Relaxed point defects in Bi6WO12 (R-3)

Each is one defect in a periodic cell, named by the atoms that it adds and removes. Nearby atoms may have rearranged, and its site needn't be the most stable one. Unless it was free, the lattice is the bulk crystal's, which may come from another functional.

Pb in place of one Bi atom (Bi23O48PbW4, charge +1), loosely relaxed in r2SCAN+rVV10:
76
Lattice="-5.1788 -8.9699 0 5.1788 -8.9699 0 0 -5.98 12.4191" pbc="T T T"
Bi 0.755 -14.111 0.108
Bi -2.298 -11.538 0.103
Bi 1.501 -10.169 0.09
O -1.295 -13.454 0.483
O 1.923 -12.293 0.504
O -0.649 -10.141 0.571
O 3.628 -8.584 1.087
O -4.094 -7.751 1.078
O 0.468 -1.514 1.083
O 1.578 -6.317 2.007
O -0.443 -4.421 2.005
O -1.094 -7.142 2.061
O 0.616 -13.797 2.529
O -1.99 -11.642 2.554
O 1.256 -10.474 2.613
Bi -1.553 -13.793 3.029
Bi 2.259 -12.384 2.984
Bi -0.82 -9.855 2.986
W 0.016 -5.952 3.111
Bi 1.497 -16.131 3.191
Bi -4.418 -11.139 3.178
Bi 2.875 -8.553 3.211
O -3.315 -9.282 3.641
O -0.681 -16.058 3.691
O 3.885 -10.456 3.654
O 0.504 -7.466 4.209
O -1.536 -5.569 4.18
O 1.134 -4.782 4.151
O -0.697 -10.855 5.008
O 1.508 -12.428 5.113
O -1.097 -13.63 5.279
O 1.232 -16.327 5.679
O -4.536 -10.748 5.743
O 3.252 -8.577 5.667
Pb -0.81 -15.719 6.094
Bi 3.69 -10.709 6.095
Bi -2.945 -9.297 6.092
Bi 2.923 -14.483 6.3
Bi -3.621 -13.14 6.308
W 0.026 -12.053 6.262
Bi 0.826 -8.089 6.325
O -3.076 -15.301 6.656
O 4.551 -13.057 6.71
O -1.232 -7.407 6.708
O 1.025 -10.861 7.25
O 0.475 -13.618 7.287
O -1.589 -11.753 7.309
O -1.14 -18.991 8.201
O 1.502 -18.177 8.188
O -0.506 -16.225 8.207
O -3.894 -13.463 8.713
O 0.663 -7.76 8.748
O 3.288 -14.577 8.798
Bi 4.42 -12.767 9.184
Bi -1.475 -7.72 9.201
W -0.031 -17.883 9.3
Bi -2.852 -15.352 9.259
Bi 0.774 -14.181 9.429
Bi -2.261 -11.571 9.425
Bi 1.509 -10.203 9.455
O 1.935 -12.306 9.795
O -0.646 -10.127 9.774
O -1.272 -13.452 9.872
O 0.418 -19.347 10.378
O -1.613 -17.475 10.354
O 1.045 -16.668 10.374
O -0.442 -22.367 11.315
O 4.083 -16.09 11.334
O -3.608 -15.299 11.359
O 1.272 -10.462 11.824
O 0.644 -13.8 11.927
O -1.89 -11.6 11.91
Bi 2.281 -12.373 12.302
Bi -0.779 -9.767 12.317
W -0.003 -23.893 12.412
Bi -1.503 -13.707 12.363

Pb in place of one Bi atom (Bi47O96PbW8, charge -1), relaxed in r2SCAN+rVV10:
152
Lattice="10.3576 -5.98 -6.2096 -10.3576 -5.98 -6.2096 0 11.9599 -6.2096" pbc="T T T"
Bi 0.753 -2.178 -15.427
Bi -2.302 0.427 -15.413
Bi 1.488 1.763 -15.42
O -0.656 1.814 -15.137
O -1.284 -1.483 -15.031
O 1.904 -0.359 -15.044
O 1.091 -4.813 -14.447
O -4.728 1.454 -14.448
O 3.613 3.369 -14.445
O -3.624 -3.356 -13.502
O 4.714 -1.448 -13.498
O 0.613 -1.79 -12.963
O -2.078 0.324 -13.029
O 1.337 1.511 -13.028
Bi -1.55 -1.729 -12.537
Bi 2.259 -0.392 -12.544
Pb -0.816 2.292 -12.547
W 5.171 -2.987 -12.422
Bi 0.77 -8.154 -12.316
Bi -2.281 -5.552 -12.317
Bi 1.491 -4.202 -12.331
Bi -4.423 0.791 -12.336
Bi 5.944 0.806 -12.319
Bi -7.476 3.412 -12.314
Bi 2.87 3.393 -12.338
Bi -3.708 4.755 -12.314
Bi 6.666 4.751 -12.32
O -1.275 -7.457 -11.886
O 1.904 -6.319 -11.91
O -0.643 -4.164 -11.913
O -6.488 1.503 -11.882
O 3.919 1.527 -11.883
O -3.418 2.648 -11.857
O 7.085 2.629 -11.904
O -5.846 4.847 -11.895
O 4.516 4.82 -11.901
O 1.109 -10.812 -11.37
O 8.789 6.33 -11.373
O -4.725 -4.525 -11.338
O 3.623 -2.624 -11.332
O -4.081 -1.825 -11.34
O 6.275 -1.824 -11.337
O -9.906 4.434 -11.345
O 0.486 4.549 -11.315
O -1.548 6.407 -11.336
O -3.629 -9.324 -10.397
O 4.714 -7.432 -10.401
O -1.118 -1.099 -10.428
O -8.81 -0.375 -10.399
O 1.549 -0.34 -10.419
O 9.888 1.536 -10.396
O -6.272 7.805 -10.405
O 4.07 7.813 -10.394
O -0.433 1.591 -10.305
O 0.639 -7.782 -9.826
O -1.916 -5.607 -9.84
O 1.261 -4.484 -9.842
O -4.543 1.132 -9.794
O 5.82 1.147 -9.832
O -7.084 3.349 -9.83
O 3.242 3.345 -9.826
O 6.419 4.443 -9.839
O -3.922 4.494 -9.82
Bi -1.502 -7.729 -9.414
Bi 2.274 -6.379 -9.412
Bi -0.778 -3.769 -9.418
Bi -6.693 1.229 -9.417
Bi 3.661 1.226 -9.413
Bi -2.925 2.574 -9.436
Bi 7.447 2.566 -9.417
Bi -5.968 5.184 -9.407
Bi 4.387 5.164 -9.43
W 5.17 -8.967 -9.318
W -0.009 0.046 -9.337
W 10.348 0.002 -9.318
Bi -4.405 -5.164 -9.213
Bi 5.946 -5.172 -9.22
Bi -7.464 -2.567 -9.218
Bi 2.891 -2.559 -9.218
Bi -3.679 -1.213 -9.214
Bi 6.675 -1.226 -9.215
Bi 0.763 3.806 -9.213
Bi -2.285 6.411 -9.219
Bi 1.502 7.764 -9.23
O -6.443 -4.455 -8.796
O 3.906 -4.462 -8.793
O -3.265 -3.34 -8.798
O 7.083 -3.347 -8.797
O -5.832 -1.161 -8.792
O 4.526 -1.149 -8.797
O -1.277 4.513 -8.805
O 1.91 5.642 -8.796
O -0.647 7.817 -8.788
O 0.458 -1.536 -8.264
O -4.089 -7.801 -8.224
O 6.271 -7.802 -8.236
O -9.908 -1.533 -8.228
O -1.566 0.362 -8.223
O 8.79 0.365 -8.233
O 1.128 1.156 -8.214
O -4.733 7.441 -8.229
O 3.618 9.341 -8.224
O -1.088 -7.03 -7.318
O -8.803 -6.365 -7.306
O 1.566 -6.301 -7.293
O -0.439 -4.36 -7.288
O 9.892 -4.441 -7.3
O -6.287 1.831 -7.291
O 4.076 1.82 -7.288
O -3.629 2.628 -7.299
O 4.71 4.517 -7.3
O -1.097 10.777 -7.309
O -4.542 -4.82 -6.732
O 5.824 -4.828 -6.727
O -7.111 -2.625 -6.725
O 3.265 -2.63 -6.734
O -3.924 -1.507 -6.734
O 6.441 -1.518 -6.731
O 0.632 4.162 -6.741
O -1.923 6.339 -6.731
O 1.254 7.47 -6.72
Bi -6.699 -4.75 -6.312
Bi 3.664 -4.751 -6.307
Bi -2.904 -3.406 -6.309
Bi 7.452 -3.415 -6.307
Bi -5.961 -0.801 -6.313
Bi 4.4 -0.804 -6.305
Bi -1.514 4.219 -6.315
Bi 2.271 5.576 -6.315
Bi -0.785 8.174 -6.313
W 10.348 -5.979 -6.211
W 0.004 -5.931 -6.21
Bi 0.764 -2.176 -6.152
W 5.173 2.993 -6.211
Bi -2.28 0.424 -6.119
Bi 1.51 1.765 -6.115
O -1.277 -1.475 -5.695
O 1.928 -0.343 -5.689
O -0.645 1.833 -5.695
O 1.116 -4.727 -5.149
O -4.722 1.453 -5.134
O 3.622 3.367 -5.124
O -3.626 -3.359 -4.186
O 4.713 -1.449 -4.183
O -1.109 4.816 -4.191
O 0.643 -1.832 -3.629
O -1.919 0.359 -3.618
O 1.261 1.479 -3.615
Bi -1.504 -1.763 -3.208
Bi 2.271 -0.425 -3.206
Bi -0.777 2.183 -3.206
W 5.172 -2.987 -3.103

Pb in place of one Bi atom (Bi47O96PbW8, atomic moments summing to 0.9 μB), relaxed in r2SCAN+rVV10:
152
Lattice="10.3576 -5.98 -6.2096 -10.3576 -5.98 -6.2096 0 11.9599 -6.2096" pbc="T T T"
Bi 0.767 -2.175 -15.426
Bi -2.306 0.416 -15.414
Bi 1.489 1.775 -15.418
O -1.275 -1.48 -15.006
O 1.902 -0.346 -15.005
O -0.671 1.839 -15.027
O 1.092 -4.805 -14.437
O -4.722 1.455 -14.443
O 3.612 3.359 -14.445
O -3.623 -3.353 -13.499
O 4.711 -1.445 -13.5
O -1.099 4.645 -13.438
O -2.023 0.336 -12.991
O 1.287 1.535 -12.981
O 0.629 -1.814 -12.94
Bi -1.528 -1.754 -12.53
Bi 2.26 -0.396 -12.528
Pb -0.817 2.223 -12.531
W 5.167 -2.982 -12.419
W 0.01 5.954 -12.392
Bi 0.765 -8.161 -12.32
Bi -2.284 -5.569 -12.319
Bi 1.498 -4.212 -12.322
Bi -4.398 0.796 -12.326
Bi 5.942 0.809 -12.32
Bi -7.462 3.417 -12.316
Bi 2.88 3.411 -12.324
Bi -3.669 4.757 -12.319
Bi 6.674 4.753 -12.321
O -1.275 -7.466 -11.908
O 1.906 -6.329 -11.897
O -0.65 -4.156 -11.882
O -6.454 1.521 -11.895
O 3.906 1.516 -11.895
O -3.219 2.628 -11.909
O 7.086 2.635 -11.902
O -5.826 4.822 -11.899
O 4.526 4.833 -11.898
O 1.098 -10.799 -11.346
O -4.724 -4.517 -11.336
O 3.605 -2.606 -11.339
O -4.081 -1.811 -11.34
O 6.266 -1.816 -11.334
O -9.907 4.443 -11.338
O 0.471 4.408 -11.324
O -1.568 6.307 -11.333
O 8.794 6.346 -11.347
O -3.629 -9.337 -10.396
O 4.712 -7.431 -10.396
O -1.117 -1.097 -10.419
O -8.804 -0.358 -10.396
O 1.533 -0.323 -10.411
O 9.895 1.541 -10.398
O -6.284 7.806 -10.397
O 4.073 7.804 -10.399
O -0.463 1.618 -10.325
O 0.633 -7.809 -9.833
O -1.921 -5.637 -9.822
O 1.258 -4.501 -9.821
O -4.529 1.162 -9.84
O 5.817 1.156 -9.834
O 3.257 3.345 -9.83
O -7.097 3.354 -9.83
O -3.916 4.464 -9.844
O 6.433 4.46 -9.833
Bi -1.513 -7.766 -9.387
Bi 2.267 -6.401 -9.414
Bi -0.791 -3.816 -9.428
Bi -6.68 1.235 -9.421
Bi 3.666 1.23 -9.411
Bi -2.888 2.568 -9.399
Bi 7.45 2.567 -9.414
Bi -5.954 5.175 -9.418
Bi 4.392 5.172 -9.418
W 5.171 -8.968 -9.314
W -0.018 0.038 -9.324
W 10.354 0.007 -9.313
Bi -4.415 -5.172 -9.217
Bi 5.945 -5.168 -9.218
Bi -7.463 -2.565 -9.215
Bi 2.892 -2.564 -9.217
Bi -3.683 -1.22 -9.215
Bi 6.676 -1.223 -9.216
Bi 0.768 3.774 -9.207
Bi -2.283 6.391 -9.208
Bi 1.499 7.738 -9.193
O -6.45 -4.463 -8.792
O 3.905 -4.456 -8.795
O -3.276 -3.344 -8.799
O 7.086 -3.343 -8.795
O -5.832 -1.151 -8.794
O 4.526 -1.156 -8.791
O -1.271 4.493 -8.783
O 1.912 5.622 -8.79
O -0.654 7.81 -8.803
O -4.092 -7.807 -8.228
O 6.272 -7.803 -8.234
O -9.898 -1.527 -8.232
O 0.441 -1.501 -8.233
O -1.58 0.388 -8.227
O 8.797 0.378 -8.227
O 1.102 1.182 -8.222
O -4.727 7.437 -8.233
O 3.607 9.333 -8.234
O -8.804 -6.353 -7.297
O 1.546 -6.38 -7.289
O -0.53 -4.58 -7.334
O 9.892 -4.44 -7.291
O -6.285 1.834 -7.293
O 4.077 1.837 -7.293
O -3.627 2.63 -7.283
O 4.722 4.538 -7.288
O -1.098 10.789 -7.299
O -4.537 -4.821 -6.727
O 5.817 -4.817 -6.73
O -7.098 -2.63 -6.728
O 3.258 -2.629 -6.725
O -3.923 -1.515 -6.728
O 6.437 -1.509 -6.725
O 0.644 4.147 -6.71
O -1.918 6.339 -6.73
O 1.257 7.463 -6.746
Bi -6.693 -4.751 -6.305
Bi 3.679 -4.75 -6.31
Bi -2.915 -3.408 -6.307
Bi 7.456 -3.407 -6.304
Bi -5.962 -0.803 -6.307
Bi 4.4 -0.804 -6.307
Bi -1.508 4.223 -6.298
Bi 2.277 5.565 -6.31
Bi -0.785 8.17 -6.308
W 10.349 -5.976 -6.205
W 5.174 2.997 -6.209
Bi 0.766 -2.153 -6.12
Bi -2.291 0.43 -6.11
Bi 1.494 1.775 -6.108
O -1.27 -1.463 -5.695
O 1.896 -0.356 -5.7
O -0.656 1.837 -5.69
O 1.076 -4.852 -5.124
O -4.737 1.464 -5.124
O 3.619 3.37 -5.126
O -3.627 -3.36 -4.189
O 4.713 -1.453 -4.186
O -1.108 4.824 -4.18
O 0.64 -1.833 -3.641
O -1.923 0.36 -3.617
O 1.257 1.475 -3.622
Bi -1.51 -1.76 -3.202
Bi 2.269 -0.422 -3.196
Bi -0.78 2.185 -3.198
W 5.17 -2.989 -3.104
